Relaxed structures from a DFT study of the gas-phase protolysis Al(C2H5)3 + N2H4 → Al(NH2NH)(C2H5)2 + C2H6

They can include metastable forms and fragments. Learned potentials proposed many of the starting structures.

A free molecule (1 Al, 4 C, 13 H and 2 N atoms, singlet), relaxed in ωB97X-D3(BJ):
20
pbc="F F F"
Al -0.077 0.365 0.066
C -1.83 0.275 -0.818
H -2.384 1.203 -0.577
H -1.702 0.301 -1.915
C -2.676 -0.943 -0.415
H -2.801 -1.007 0.68
H -3.69 -0.93 -0.851
H -2.208 -1.888 -0.743
C 1.418 1.459 -0.567
H 1.437 1.467 -1.672
H 1.226 2.511 -0.28
C 2.78 1.015 -0.013
H 3.608 1.673 -0.328
H 3.039 -0.004 -0.349
H 2.777 0.994 1.089
N 0.112 -0.36 1.747
H -0.522 -0.701 2.456
N 0.428 -1.432 0.787
H 1.339 -1.835 0.968
H -0.273 -2.164 0.735

The reactants' complex (1 Al, 6 C, 19 H and 2 N atoms, singlet), relaxed in ωB97X-D3(BJ):
28
pbc="F F F"
Al 0.397 -0.124 -0.434
C 2.081 0.051 0.595
H 2.728 -0.813 0.345
H 2.647 0.939 0.259
C 1.897 0.117 2.121
H 2.853 0.127 2.675
H 1.325 -0.747 2.504
H 1.355 1.031 2.421
C 0.132 0.99 -2.059
H 0.761 0.549 -2.857
H 0.538 2.014 -1.941
C -1.323 1.051 -2.551
H -1.992 1.534 -1.813
H -1.448 1.616 -3.492
H -1.731 0.042 -2.725
C -0.45 -1.918 -0.48
H -1.493 -1.849 -0.848
H 0.07 -2.526 -1.244
C -0.424 -2.671 0.86
H -0.882 -3.675 0.81
H 0.608 -2.807 1.224
H -0.963 -2.124 1.656
N -0.804 2.223 0.868
H -1.685 2.68 1.075
H -0.492 2.518 -0.051
N -0.973 0.806 0.822
H -0.836 0.439 1.76
H -1.897 0.525 0.499
